Relaxed surfaces of La2Ga4O9 (Pbam)

Miller indices refer to the conventional cell with roughly a = 7.8 Å, b = 8.8 Å, c = 6.0 Å. A slab's termination, or an adsorbate's site, needn't be the most stable one. Unless it was free, the lattice is the bulk crystal's, which may come from another functional.

A (201) slab (24 Ga, 12 La and 54 O atoms), relaxed in r2SCAN with the first 34 atoms held:
90
Lattice="8.6924 0 0 0 14.0739 0 0 0 25.1089" pbc="T T F"
O 6.262 1.161 9.572
O 6.777 8.198 9.572
O 2.431 4.386 9.804
O 1.915 11.423 9.804
Ga 1.44 5.825 10.397
O 4.992 5.844 10.368
Ga 2.907 12.862 10.397
O 8.046 12.881 10.368
Ga 4.346 4.029 10.516
Ga 0 11.066 10.516
La 1.582 2.126 10.671
O 3.917 2.085 10.733
O 0.429 9.122 10.733
La 2.764 9.162 10.671
O 6.262 3.516 11.124
O 6.777 10.553 11.124
O 0 5.226 11.305
O 4.346 12.263 11.305
O 2.431 6.937 11.486
O 1.915 13.974 11.486
La 5.928 1.29 11.939
O 8.263 1.33 11.878
La 7.11 8.327 11.939
O 4.775 8.367 11.878
Ga 4.346 6.423 12.094
Ga 0 13.46 12.094
O 3.7 4.608 12.242
Ga 7.253 4.628 12.213
O 0.646 11.645 12.242
Ga 5.786 11.665 12.213
O 6.262 6.067 12.806
O 6.777 13.104 12.806
O 1.915 2.254 13.038
O 2.431 9.291 13.038
O 2.98 6.321 6.637
O 1.369 13.358 6.636
O 4.852 0.873 7.112
O 8.186 7.91 7.112
La 2.617 4.271 7.398
O 0.251 4.451 7.406
La 1.728 11.308 7.399
O 4.095 11.488 7.407
Ga 8.332 6.175 7.539
Ga 4.706 13.212 7.539
Ga 1.663 0.555 7.792
Ga 2.684 7.592 7.792
O 6.638 5.649 8.121
O 6.401 12.686 8.121
O 2.507 2.089 8.192
O 1.839 9.126 8.192
O 4.813 3.483 8.626
O 8.225 10.52 8.626
O 0.101 1.071 8.681
La 7.104 3.378 8.729
O 4.245 8.109 8.681
La 5.935 10.414 8.729
Ga 4.366 1.606 8.779
Ga 8.673 8.643 8.779
O 1.059 6.78 8.883
O 3.288 13.817 8.883
Ga 5.618 6.885 9.009
Ga 7.421 13.922 9.009
Ga 3.075 3.568 13.601
Ga 1.272 10.605 13.601
O 7.634 3.674 13.728
O 5.403 10.708 13.726
Ga 0.021 1.81 13.831
Ga 4.326 8.847 13.831
La 2.758 0.037 13.881
O 4.448 2.344 13.929
La 1.588 7.075 13.882
O 8.591 9.383 13.93
O 3.879 6.97 13.984
O 0.467 14.007 13.984
O 6.853 1.327 14.418
O 6.185 8.364 14.418
O 2.054 4.804 14.488
O 2.292 11.841 14.489
Ga 6.009 2.86 14.818
Ga 7.028 9.897 14.819
Ga 0.36 4.278 15.071
Ga 3.987 11.315 15.071
O 8.442 6.002 15.204
La 6.074 6.181 15.212
O 4.597 13.039 15.202
La 6.964 13.219 15.212
O 0.506 2.543 15.499
O 3.84 9.58 15.499
O 5.713 4.132 15.974
O 7.32 11.169 15.975

A (201) slab (24 Ga, 12 La and 54 O atoms), relaxed in r2SCAN with the first 28 atoms held:
90
Lattice="8.6924 0 0 0 14.0739 0 0 0 25.1089" pbc="T T F"
O 2.98 6.321 6.636
O 1.369 13.358 6.635
O 4.852 0.873 7.111
O 8.186 7.91 7.111
La 2.617 4.271 7.397
O 0.251 4.451 7.405
La 1.728 11.308 7.398
O 4.095 11.488 7.406
Ga 8.332 6.175 7.538
Ga 4.706 13.212 7.539
Ga 1.663 0.555 7.791
Ga 2.684 7.592 7.791
O 6.638 5.649 8.121
O 6.401 12.686 8.12
O 2.507 2.089 8.191
O 1.839 9.126 8.191
O 4.813 3.483 8.625
O 8.225 10.52 8.625
O 0.101 1.071 8.68
La 7.104 3.378 8.728
O 4.245 8.109 8.68
La 5.935 10.414 8.728
Ga 4.366 1.606 8.778
Ga 8.673 8.643 8.778
O 1.059 6.78 8.882
O 3.288 13.817 8.882
Ga 5.618 6.885 9.008
Ga 7.421 13.922 9.008
O 6.157 1.106 9.578
O 6.882 8.143 9.578
O 2.582 4.401 9.802
O 1.764 11.438 9.802
Ga 1.446 5.716 10.38
O 4.825 5.95 10.396
Ga 2.901 12.753 10.381
O 8.214 12.987 10.396
Ga 4.398 4.065 10.468
Ga 8.64 11.102 10.468
La 1.53 2.209 10.638
La 2.816 9.247 10.638
O 3.889 2.12 10.678
O 0.121 4.459 10.735
O 0.457 9.157 10.678
O 4.225 11.496 10.736
O 6.278 3.608 10.976
O 6.76 10.645 10.976
O 2.184 6.775 11.707
O 2.162 13.812 11.707
O 8.252 1.282 11.925
La 5.836 1.412 11.919
O 4.786 8.318 11.925
La 7.203 8.45 11.919
Ga 7.465 4.579 11.985
Ga 5.574 11.616 11.985
Ga 4.086 6.475 12.067
Ga 0.26 13.512 12.067
O 4.059 4.546 12.364
O 0.287 11.583 12.363
O 7.08 6.236 12.606
O 5.96 13.272 12.606
O 1.783 2.309 12.97
O 2.563 9.346 12.97
Ga 3.03 3.556 13.532
Ga 1.316 10.593 13.532
O 7.738 3.716 13.614
O 5.301 10.753 13.614
Ga 8.604 1.84 13.807
Ga 4.434 8.876 13.807
O 4.002 6.944 13.961
O 0.344 13.981 13.961
O 4.224 2.213 14.112
O 0.121 9.25 14.111
La 2.669 0.146 14.195
La 1.676 7.183 14.195
O 2.067 4.833 14.399
O 2.279 11.87 14.399
O 6.773 1.325 14.474
O 6.266 8.362 14.474
La 6.272 6.003 14.847
La 6.767 13.04 14.848
Ga 5.763 2.678 15.025
Ga 0.414 4.244 15.025
Ga 7.274 9.715 15.025
Ga 3.932 11.281 15.025
O 0.566 2.5 15.446
O 8.561 5.964 15.379
O 3.78 9.537 15.446
O 4.477 13.001 15.378
O 5.681 4.13 15.947
O 7.357 11.166 15.947

A (201) slab with H2O added as an adsorbate (24 Ga, 2 H, 12 La and 55 O atoms), relaxed in r2SCAN with the first 28 atoms held:
93
Lattice="8.6924 0 0 0 14.0739 0 0 0 25.1089" pbc="T T F"
O 2.98 6.321 6.636
O 1.369 13.358 6.635
O 4.852 0.873 7.111
O 8.186 7.91 7.111
La 2.617 4.271 7.397
O 0.251 4.451 7.405
La 1.728 11.308 7.398
O 4.095 11.488 7.406
Ga 8.332 6.175 7.538
Ga 4.706 13.212 7.539
Ga 1.663 0.555 7.791
Ga 2.684 7.592 7.791
O 6.638 5.649 8.121
O 6.401 12.686 8.12
O 2.507 2.089 8.191
O 1.839 9.126 8.191
O 4.813 3.483 8.625
O 8.225 10.52 8.625
O 0.101 1.071 8.68
La 7.104 3.378 8.728
O 4.245 8.109 8.68
La 5.935 10.414 8.728
Ga 4.366 1.606 8.778
Ga 8.673 8.643 8.778
O 1.059 6.78 8.882
O 3.288 13.817 8.882
Ga 5.618 6.885 9.008
Ga 7.421 13.922 9.008
O 6.181 1.142 9.544
O 6.863 8.164 9.572
O 2.595 4.406 9.779
O 1.737 11.474 9.759
Ga 1.413 5.676 10.348
O 4.862 5.961 10.434
Ga 2.956 12.711 10.363
Ga 4.407 4.068 10.469
Ga 8.634 11.12 10.459
O 8.104 13.004 10.477
O 3.912 2.132 10.687
La 1.567 2.17 10.65
O 0.432 9.16 10.675
La 2.776 9.232 10.655
O 4.179 11.336 10.715
O 0.15 4.373 10.76
O 6.288 3.667 11
O 6.741 10.739 10.99
O 2.139 6.768 11.641
O 2.146 13.834 11.582
La 5.92 1.389 11.893
La 7.133 8.508 11.921
O 8.329 1.231 11.962
Ga 7.496 4.624 12
O 4.724 8.269 11.983
Ga 5.512 11.706 11.981
Ga 3.989 6.449 12.067
Ga 0.344 13.454 12.095
O 3.981 4.55 12.337
O 0.447 11.559 12.297
O 5.002 13.404 12.421
O 7.574 6.32 12.674
O 1.834 2.192 13.074
O 2.512 9.207 13.064
Ga 3.045 3.522 13.549
Ga 1.36 10.576 13.563
O 7.507 3.758 13.679
O 5.673 10.888 13.655
Ga 0.06 1.627 13.832
La 3.067 0.012 13.888
Ga 4.308 8.684 13.884
O 4.391 2.285 13.988
O 3.846 6.837 13.992
La 1.38 7.082 13.991
O 8.684 9.362 14.023
O 0.493 13.855 14.001
O 2.546 11.808 14.239
O 6.855 1.236 14.347
O 1.891 4.74 14.287
O 6.214 8.336 14.398
Ga 6.006 2.773 14.807
Ga 7.049 9.911 14.786
La 6.25 6.017 14.879
Ga 0.273 4.218 15.02
Ga 4.194 11.306 14.99
O 0.395 2.483 15.507
O 8.493 5.919 15.482
O 3.997 9.596 15.461
O 4.698 12.993 15.476
La 7.014 13.24 15.568
O 5.771 4.101 15.92
O 7.343 11.135 16.014
H 8.466 1.648 16.516
O 7.995 0.904 17.095
H 8.25 1.036 18.01

A (201) slab with H2O added as an adsorbate (24 Ga, 2 H, 12 La and 55 O atoms), relaxed in r2SCAN with the first 28 atoms held:
93
Lattice="8.6924 0 0 0 14.0739 0 0 0 25.1089" pbc="T T F"
O 2.98 6.321 6.636
O 1.369 13.358 6.635
O 4.852 0.873 7.111
O 8.186 7.91 7.111
La 2.617 4.271 7.397
O 0.251 4.451 7.405
La 1.728 11.308 7.398
O 4.095 11.488 7.406
Ga 8.332 6.175 7.538
Ga 4.706 13.212 7.539
Ga 1.663 0.555 7.791
Ga 2.684 7.592 7.791
O 6.638 5.649 8.121
O 6.401 12.686 8.12
O 2.507 2.089 8.191
O 1.839 9.126 8.191
O 4.813 3.483 8.625
O 8.225 10.52 8.625
O 0.101 1.071 8.68
La 7.104 3.378 8.728
O 4.245 8.109 8.68
La 5.935 10.414 8.728
Ga 4.366 1.606 8.778
Ga 8.673 8.643 8.778
O 1.059 6.78 8.882
O 3.288 13.817 8.882
Ga 5.618 6.885 9.008
Ga 7.421 13.922 9.008
O 6.151 1.106 9.568
O 6.886 8.137 9.576
O 2.562 4.393 9.802
O 1.763 11.441 9.802
Ga 1.45 5.725 10.388
O 4.808 5.938 10.371
Ga 2.891 12.767 10.383
O 8.194 12.987 10.411
Ga 4.383 4.055 10.465
Ga 8.639 11.109 10.474
La 2.82 9.258 10.623
O 3.876 2.119 10.68
La 1.532 2.199 10.665
O 0.098 4.494 10.732
O 0.46 9.159 10.677
O 4.23 11.52 10.741
O 6.256 3.584 10.994
O 6.765 10.628 10.994
O 2.183 6.792 11.716
O 2.136 13.866 11.653
O 8.241 1.301 11.896
La 5.812 1.369 11.911
O 4.8 8.322 11.89
La 7.225 8.422 11.909
Ga 7.433 4.589 11.966
Ga 4.1 6.478 12.042
Ga 5.578 11.612 11.994
Ga 0.282 13.529 12.074
O 3.992 4.559 12.338
O 0.318 11.597 12.371
O 6.917 6.201 12.595
O 5.999 13.245 12.646
O 2.588 9.362 12.95
O 1.715 2.351 13.093
Ga 1.352 10.613 13.531
Ga 3.029 3.572 13.552
O 7.837 3.743 13.587
O 5.278 10.729 13.607
Ga 8.593 1.847 13.759
Ga 4.472 8.889 13.759
O 4.044 6.945 13.936
O 4.279 2.239 13.997
O 0.347 14.023 13.96
O 0.172 9.246 14.1
La 1.758 7.277 14.241
La 2.734 0.123 14.387
O 6.303 8.378 14.439
O 6.789 1.349 14.456
O 2.114 4.842 14.503
O 2.299 11.832 14.478
Ga 0.387 4.386 14.929
La 6.214 6.039 14.856
La 6.824 13.034 14.875
Ga 5.737 2.667 15.022
Ga 7.334 9.699 15.019
Ga 3.957 11.219 15.065
O 8.544 6.092 15.295
O 3.771 9.451 15.424
O 4.577 12.894 15.458
O 0.297 2.661 15.579
O 5.709 4.126 15.935
H 1.104 2.212 16.005
O 7.407 11.14 15.952
O 2.271 1.226 16.315
H 2.435 1.127 17.254

A (201) slab with H2O added as an adsorbate (24 Ga, 2 H, 12 La and 55 O atoms), relaxed in r2SCAN with the first 28 atoms held:
93
Lattice="8.6924 0 0 0 14.0739 0 0 0 25.1089" pbc="T T F"
O 2.98 6.321 6.636
O 1.369 13.358 6.635
O 4.852 0.873 7.111
O 8.186 7.91 7.111
La 2.617 4.271 7.397
O 0.251 4.451 7.405
La 1.728 11.308 7.398
O 4.095 11.488 7.406
Ga 8.332 6.175 7.538
Ga 4.706 13.212 7.539
Ga 1.663 0.555 7.791
Ga 2.684 7.592 7.791
O 6.638 5.649 8.121
O 6.401 12.686 8.12
O 2.507 2.089 8.191
O 1.839 9.126 8.191
O 4.813 3.483 8.625
O 8.225 10.52 8.625
O 0.101 1.071 8.68
La 7.104 3.378 8.728
O 4.245 8.109 8.68
La 5.935 10.414 8.728
Ga 4.366 1.606 8.778
Ga 8.673 8.643 8.778
O 1.059 6.78 8.882
O 3.288 13.817 8.882
Ga 5.618 6.885 9.008
Ga 7.421 13.922 9.008
O 6.113 1.063 9.597
O 6.885 8.129 9.57
O 2.53 4.391 9.804
O 1.88 11.467 9.837
O 8.24 12.961 10.341
Ga 1.405 5.714 10.376
O 4.792 5.919 10.38
Ga 3.11 12.724 10.419
Ga 4.364 4.045 10.471
Ga 0.041 11.1 10.457
La 1.476 2.234 10.612
O 3.804 2.162 10.643
O 0.013 4.493 10.628
La 2.84 9.236 10.636
O 0.497 9.14 10.663
O 4.433 11.411 10.655
O 6.205 3.5 11.031
O 6.897 10.581 11.034
O 2.136 6.739 11.736
O 8.188 1.245 11.777
La 5.592 1.28 11.915
Ga 7.385 4.559 11.932
O 4.756 8.27 11.901
La 7.217 8.368 11.9
O 3.219 13.748 11.927
Ga 5.699 11.57 12.004
Ga 4.065 6.424 12.067
Ga 8.316 13.416 12.186
O 0.482 11.699 12.287
O 3.965 4.493 12.374
O 6.851 6.149 12.594
O 6.462 13.121 12.652
O 1.701 2.28 13.023
O 2.537 9.354 12.983
O 8.075 3.776 13.452
Ga 1.279 10.618 13.535
Ga 8.51 1.884 13.583
Ga 2.994 3.514 13.609
O 5.308 10.681 13.583
Ga 4.424 8.834 13.767
O 3.95 6.918 13.954
O 8.683 9.341 13.983
O 0.218 14.059 13.958
La 2.61 0.028 14.093
O 6.682 1.536 14.12
La 1.666 7.262 14.204
O 4.035 2.139 14.333
O 6.242 8.365 14.409
O 2.102 4.807 14.545
O 2.186 11.78 14.586
Ga 7.086 9.895 14.806
Ga 0.366 4.389 14.924
La 6.159 6.024 14.87
Ga 3.916 11.226 15.008
O 4.489 12.94 15.246
La 6.754 13.347 15.237
Ga 5.591 2.441 15.311
O 8.521 6.089 15.29
O 3.8 9.477 15.432
O 0.359 2.629 15.602
O 5.83 4.101 15.853
O 7.256 11.268 15.853
H 8.328 2.466 16.22
O 6.023 1.199 16.685
H 5.602 1.34 17.534

A (201) slab (24 Ga, 12 La and 54 O atoms), relaxed in r2SCAN with the first 28 atoms held:
90
Lattice="8.6924 0 0 0 14.0739 0 0 0 25.1089" pbc="T T F"
O 2.98 6.321 6.636
O 1.369 13.358 6.635
O 4.852 0.873 7.111
O 8.186 7.91 7.111
La 2.617 4.271 7.397
O 0.251 4.451 7.405
La 1.728 11.308 7.398
O 4.095 11.488 7.406
Ga 8.332 6.175 7.538
Ga 4.706 13.212 7.539
Ga 1.663 0.555 7.791
Ga 2.684 7.592 7.791
O 6.638 5.649 8.121
O 6.401 12.686 8.12
O 2.507 2.089 8.191
O 1.839 9.126 8.191
O 4.813 3.483 8.625
O 8.225 10.52 8.625
O 0.101 1.071 8.68
La 7.104 3.378 8.728
O 4.245 8.109 8.68
La 5.935 10.414 8.728
Ga 4.366 1.606 8.778
Ga 8.673 8.643 8.778
O 1.059 6.78 8.882
O 3.288 13.817 8.882
Ga 5.618 6.885 9.008
Ga 7.421 13.922 9.008
O 6.121 1.065 9.604
O 6.878 8.142 9.562
O 2.552 4.397 9.792
O 1.877 11.466 9.835
O 8.285 12.992 10.342
Ga 1.387 5.683 10.36
O 4.834 5.943 10.413
Ga 3.093 12.728 10.431
Ga 4.38 4.064 10.465
Ga 0.041 11.104 10.452
La 1.476 2.188 10.61
O 3.829 2.168 10.642
O 0.074 4.391 10.694
O 0.489 9.144 10.662
La 2.824 9.237 10.657
O 4.398 11.401 10.704
O 6.22 3.539 11.023
O 6.881 10.617 10.982
O 2.115 6.748 11.684
La 5.61 1.292 11.918
O 8.117 1.26 11.912
La 7.183 8.407 11.896
O 3.158 13.766 11.93
Ga 7.437 4.515 11.985
O 4.736 8.26 11.952
Ga 5.7 11.555 12.011
Ga 3.996 6.443 12.067
Ga 8.325 13.409 12.187
O 0.443 11.652 12.292
O 3.984 4.534 12.354
O 7.287 6.21 12.625
O 6.456 13.117 12.634
O 1.68 2.266 12.916
O 2.517 9.313 13.027
Ga 2.927 3.523 13.485
O 7.637 3.685 13.642
Ga 1.259 10.584 13.552
O 5.427 10.686 13.633
Ga 8.51 1.807 13.764
Ga 4.345 8.766 13.841
O 3.855 6.886 13.972
O 8.629 9.314 13.967
O 0.237 13.943 13.954
La 2.601 0.068 14.111
O 4.136 2.211 14.058
La 1.495 7.104 14.106
O 1.922 4.783 14.322
O 6.647 1.314 14.41
O 6.188 8.279 14.443
O 2.218 11.79 14.528
La 6.242 5.975 14.837
Ga 7.024 9.821 14.82
Ga 5.68 2.705 14.944
Ga 0.316 4.179 15.05
Ga 3.926 11.255 15.027
La 6.809 13.131 15.156
O 4.51 12.97 15.287
O 0.465 2.426 15.429
O 8.489 5.894 15.451
O 3.868 9.531 15.482
O 5.597 4.116 15.928
O 7.291 11.131 15.938

A (201) slab with NH3 added as an adsorbate (24 Ga, 3 H, 12 La, 1 N and 54 O atoms), relaxed in r2SCAN with the first 28 atoms held:
94
Lattice="8.6924 0 0 0 14.0739 0 0 0 25.1089" pbc="T T F"
O 2.98 6.321 6.636
O 1.369 13.358 6.635
O 4.852 0.873 7.111
O 8.186 7.91 7.111
La 2.617 4.271 7.397
O 0.251 4.451 7.405
La 1.728 11.308 7.398
O 4.095 11.488 7.406
Ga 8.332 6.175 7.538
Ga 4.706 13.212 7.539
Ga 1.663 0.555 7.791
Ga 2.684 7.592 7.791
O 6.638 5.649 8.121
O 6.401 12.686 8.12
O 2.507 2.089 8.191
O 1.839 9.126 8.191
O 4.813 3.483 8.625
O 8.225 10.52 8.625
O 0.101 1.071 8.68
La 7.104 3.378 8.728
O 4.245 8.109 8.68
La 5.935 10.414 8.728
Ga 4.366 1.606 8.778
Ga 8.673 8.643 8.778
O 1.059 6.78 8.882
O 3.288 13.817 8.882
Ga 5.618 6.885 9.008
Ga 7.421 13.922 9.008
O 6.168 1.121 9.577
O 6.864 8.164 9.585
O 2.592 4.405 9.788
O 1.761 11.444 9.759
Ga 2.945 12.706 10.347
Ga 1.413 5.684 10.355
O 4.858 5.975 10.444
Ga 8.641 11.112 10.439
O 8.162 13.007 10.442
Ga 4.403 4.081 10.474
O 3.91 2.131 10.691
La 1.557 2.185 10.676
O 0.438 9.158 10.683
La 2.784 9.228 10.669
O 0.153 4.383 10.786
O 4.183 11.394 10.807
O 6.741 10.753 10.909
O 6.289 3.673 10.977
O 2.162 6.786 11.628
O 2.178 13.797 11.613
La 5.9 1.437 11.931
O 8.297 1.24 11.989
Ga 7.471 4.644 12.003
O 4.738 8.297 12.022
La 7.119 8.561 11.956
Ga 5.571 11.664 12.014
Ga 4.005 6.464 12.093
Ga 0.338 13.459 12.076
O 0.389 11.541 12.285
O 4.007 4.55 12.356
O 7.558 6.348 12.66
O 5.267 13.343 12.719
O 1.858 2.143 13.056
O 2.543 9.273 13.063
Ga 3.048 3.49 13.543
Ga 1.269 10.531 13.54
O 6.011 10.812 13.598
O 7.397 3.779 13.68
Ga 0.022 1.585 13.901
Ga 4.3 8.744 13.939
La 2.97 14.046 13.931
O 4.383 2.247 14.007
O 3.829 6.873 14.001
La 1.374 7.049 13.974
O 0.006 9.23 14.034
O 0.478 13.833 13.959
O 1.873 4.728 14.217
O 6.833 1.199 14.449
O 2.233 11.803 14.415
O 6.152 8.32 14.547
Ga 5.991 2.754 14.861
La 6.231 5.98 14.865
Ga 7.111 9.834 14.871
La 6.624 12.913 14.927
Ga 0.273 4.192 15.005
O 0.391 2.481 15.475
O 8.49 5.894 15.465
O 3.895 9.564 15.547
O 4.411 12.876 15.64
Ga 3.492 11.291 15.652
O 5.694 4.101 15.942
O 7.537 11.144 15.993
H 1.244 11.255 16.892
N 2.194 11.291 17.276
H 2.329 10.468 17.854
H 2.256 12.109 17.873

A (201) slab with NH3 added as an adsorbate (24 Ga, 3 H, 12 La, 1 N and 54 O atoms), relaxed in r2SCAN with the first 28 atoms held:
94
Lattice="8.6924 0 0 0 14.0739 0 0 0 25.1089" pbc="T T F"
O 2.98 6.321 6.636
O 1.369 13.358 6.635
O 4.852 0.873 7.111
O 8.186 7.91 7.111
La 2.617 4.271 7.397
O 0.251 4.451 7.405
La 1.728 11.308 7.398
O 4.095 11.488 7.406
Ga 8.332 6.175 7.538
Ga 4.706 13.212 7.539
Ga 1.663 0.555 7.791
Ga 2.684 7.592 7.791
O 6.638 5.649 8.121
O 6.401 12.686 8.12
O 2.507 2.089 8.191
O 1.839 9.126 8.191
O 4.813 3.483 8.625
O 8.225 10.52 8.625
O 0.101 1.071 8.68
La 7.104 3.378 8.728
O 4.245 8.109 8.68
La 5.935 10.414 8.728
Ga 4.366 1.606 8.778
Ga 8.673 8.643 8.778
O 1.059 6.78 8.882
O 3.288 13.817 8.882
Ga 5.618 6.885 9.008
Ga 7.421 13.922 9.008
O 6.157 1.104 9.57
O 6.886 8.143 9.573
O 2.58 4.401 9.801
O 1.774 11.446 9.778
Ga 1.441 5.717 10.37
O 4.849 5.933 10.397
Ga 2.902 12.757 10.372
O 8.217 12.977 10.389
Ga 4.398 4.059 10.469
Ga 8.652 11.092 10.465
La 1.535 2.205 10.634
O 3.894 2.117 10.68
O 0.456 9.142 10.676
La 2.767 9.303 10.738
O 4.246 11.519 10.696
O 0.128 4.456 10.767
O 6.276 3.588 10.988
O 6.772 10.637 11.01
O 2.188 6.79 11.685
O 2.195 13.822 11.708
O 8.272 1.265 11.899
La 5.849 1.378 11.9
O 4.737 8.332 11.854
La 7.21 8.447 11.938
Ga 7.454 4.56 11.998
Ga 4.093 6.483 12.043
Ga 5.567 11.621 11.968
Ga 0.295 13.474 12.049
O 0.44 11.548 12.295
O 4.028 4.561 12.354
O 7.08 6.213 12.628
O 6.048 13.235 12.622
O 1.794 2.285 12.981
O 2.567 9.391 13.239
Ga 3.051 3.535 13.53
O 7.7 3.665 13.627
O 5.054 10.792 13.551
Ga 4.413 8.905 13.713
Ga 8.618 1.812 13.773
Ga 1.049 10.628 13.798
O 4.015 6.972 13.949
O 0.365 13.965 13.932
O 4.284 2.206 14.045
O 0.138 8.89 14.032
La 1.652 7.082 14.12
La 2.667 0.173 14.204
O 6.198 8.467 14.331
O 6.799 1.288 14.442
O 2.066 4.749 14.451
O 2.216 11.89 14.533
La 6.272 6.066 14.847
La 6.849 13.032 14.815
Ga 5.848 2.721 14.916
Ga 3.905 11.388 14.938
O 8.142 11.157 14.985
Ga 0.401 4.182 15.072
Ga 7.481 9.462 15.226
O 8.531 5.885 15.429
O 4.551 13.035 15.388
O 0.55 2.428 15.45
O 3.958 9.673 15.702
O 5.67 4.152 15.868
H 4.745 9.546 16.261
N 6.98 9.264 17.012
H 6.905 8.334 17.407
H 7.539 9.806 17.659

A (201) slab with NH3 added as an adsorbate (24 Ga, 3 H, 12 La, 1 N and 54 O atoms), relaxed in r2SCAN with the first 28 atoms held:
94
Lattice="8.6924 0 0 0 14.0739 0 0 0 25.1089" pbc="T T F"
O 2.98 6.321 6.636
O 1.369 13.358 6.635
O 4.852 0.873 7.111
O 8.186 7.91 7.111
La 2.617 4.271 7.397
O 0.251 4.451 7.405
La 1.728 11.308 7.398
O 4.095 11.488 7.406
Ga 8.332 6.175 7.538
Ga 4.706 13.212 7.539
Ga 1.663 0.555 7.791
Ga 2.684 7.592 7.791
O 6.638 5.649 8.121
O 6.401 12.686 8.12
O 2.507 2.089 8.191
O 1.839 9.126 8.191
O 4.813 3.483 8.625
O 8.225 10.52 8.625
O 0.101 1.071 8.68
La 7.104 3.378 8.728
O 4.245 8.109 8.68
La 5.935 10.414 8.728
Ga 4.366 1.606 8.778
Ga 8.673 8.643 8.778
O 1.059 6.78 8.882
O 3.288 13.817 8.882
Ga 5.618 6.885 9.008
Ga 7.421 13.922 9.008
O 6.183 1.143 9.55
O 6.861 8.168 9.573
O 2.597 4.406 9.776
O 1.739 11.471 9.758
Ga 1.411 5.673 10.345
O 4.875 5.963 10.442
Ga 2.955 12.71 10.36
Ga 4.408 4.07 10.466
Ga 8.634 11.121 10.458
O 8.108 13.007 10.477
O 3.914 2.131 10.686
La 1.568 2.168 10.655
O 0.43 9.162 10.676
La 2.774 9.231 10.658
O 4.177 11.342 10.734
O 0.156 4.368 10.77
O 6.295 3.678 10.994
O 6.737 10.745 10.99
O 2.148 6.773 11.623
O 2.147 13.83 11.582
La 5.926 1.406 11.901
La 7.126 8.518 11.922
O 8.331 1.229 11.987
Ga 7.493 4.649 11.997
O 4.721 8.271 11.991
Ga 5.517 11.713 11.992
Ga 3.988 6.444 12.07
Ga 0.346 13.451 12.098
O 3.979 4.545 12.329
O 0.444 11.555 12.296
O 5.023 13.413 12.448
O 7.654 6.344 12.675
O 1.849 2.166 13.072
O 2.501 9.193 13.071
Ga 3.036 3.518 13.538
Ga 1.353 10.568 13.562
O 7.425 3.819 13.69
O 5.703 10.923 13.68
La 3.07 0.015 13.88
Ga 0.067 1.601 13.865
Ga 4.294 8.661 13.894
O 4.39 2.298 13.996
O 3.843 6.817 13.991
La 1.343 7.068 13.956
O 8.674 9.359 14.023
O 0.493 13.831 14.01
O 1.864 4.74 14.239
O 2.545 11.8 14.226
O 6.848 1.242 14.361
O 6.205 8.326 14.402
Ga 6.009 2.793 14.8
Ga 7.047 9.893 14.808
La 6.253 6.001 14.895
Ga 0.265 4.211 15.017
Ga 4.184 11.298 14.983
O 0.375 2.489 15.49
O 8.491 5.909 15.498
O 4.003 9.59 15.462
O 4.671 12.985 15.49
La 6.975 13.192 15.493
O 5.783 4.09 15.964
O 7.341 11.111 16.041
H 8.29 1.521 16.846
N 7.733 0.852 17.413
H 6.993 1.403 17.836
H 8.318 0.537 18.18

A (201) slab with NH3 added as an adsorbate (24 Ga, 3 H, 12 La, 1 N and 54 O atoms), relaxed in r2SCAN with the first 28 atoms held:
94
Lattice="8.6924 0 0 0 14.0739 0 0 0 25.1089" pbc="T T F"
O 2.98 6.321 6.636
O 1.369 13.358 6.635
O 4.852 0.873 7.111
O 8.186 7.91 7.111
La 2.617 4.271 7.397
O 0.251 4.451 7.405
La 1.728 11.308 7.398
O 4.095 11.488 7.406
Ga 8.332 6.175 7.538
Ga 4.706 13.212 7.539
Ga 1.663 0.555 7.791
Ga 2.684 7.592 7.791
O 6.638 5.649 8.121
O 6.401 12.686 8.12
O 2.507 2.089 8.191
O 1.839 9.126 8.191
O 4.813 3.483 8.625
O 8.225 10.52 8.625
O 0.101 1.071 8.68
La 7.104 3.378 8.728
O 4.245 8.109 8.68
La 5.935 10.414 8.728
Ga 4.366 1.606 8.778
Ga 8.673 8.643 8.778
O 1.059 6.78 8.882
O 3.288 13.817 8.882
Ga 5.618 6.885 9.008
Ga 7.421 13.922 9.008
O 6.157 1.104 9.57
O 6.886 8.143 9.573
O 2.578 4.4 9.801
O 1.773 11.446 9.778
Ga 1.441 5.717 10.371
O 4.847 5.933 10.396
Ga 2.903 12.756 10.371
O 8.218 12.977 10.389
Ga 4.397 4.058 10.468
Ga 8.652 11.092 10.465
La 1.535 2.206 10.634
O 3.893 2.117 10.679
O 0.457 9.142 10.675
La 2.767 9.301 10.736
O 4.247 11.518 10.694
O 0.128 4.458 10.77
O 6.276 3.588 10.986
O 6.773 10.637 11.01
O 2.187 6.79 11.687
O 2.196 13.821 11.708
O 8.272 1.264 11.9
La 5.849 1.378 11.9
O 4.737 8.332 11.853
La 7.21 8.446 11.939
Ga 7.452 4.56 11.999
Ga 4.093 6.483 12.042
Ga 5.566 11.62 11.966
Ga 0.297 13.473 12.048
O 0.439 11.548 12.296
O 4.027 4.56 12.353
O 7.072 6.211 12.627
O 6.044 13.235 12.62
O 1.795 2.283 12.983
O 2.567 9.392 13.238
Ga 3.052 3.534 13.529
O 5.051 10.792 13.549
O 7.693 3.663 13.627
Ga 4.414 8.905 13.712
Ga 8.618 1.81 13.775
Ga 1.048 10.627 13.797
O 4.016 6.973 13.949
O 0.367 13.964 13.932
O 4.286 2.207 14.043
O 0.142 8.888 14.028
La 1.656 7.083 14.125
La 2.669 0.172 14.202
O 6.2 8.469 14.329
O 6.799 1.285 14.443
O 2.064 4.749 14.446
O 2.216 11.889 14.536
La 6.269 6.068 14.847
La 6.851 13.027 14.813
Ga 5.853 2.723 14.914
Ga 3.904 11.387 14.938
O 8.139 11.15 14.988
Ga 0.4 4.183 15.07
Ga 7.488 9.452 15.231
O 0.549 2.43 15.45
O 8.53 5.884 15.427
O 4.553 13.033 15.388
O 3.96 9.67 15.7
O 5.671 4.152 15.868
H 4.739 9.534 16.265
N 6.997 9.225 17.02
H 6.971 8.284 17.395
H 7.555 9.767 17.669
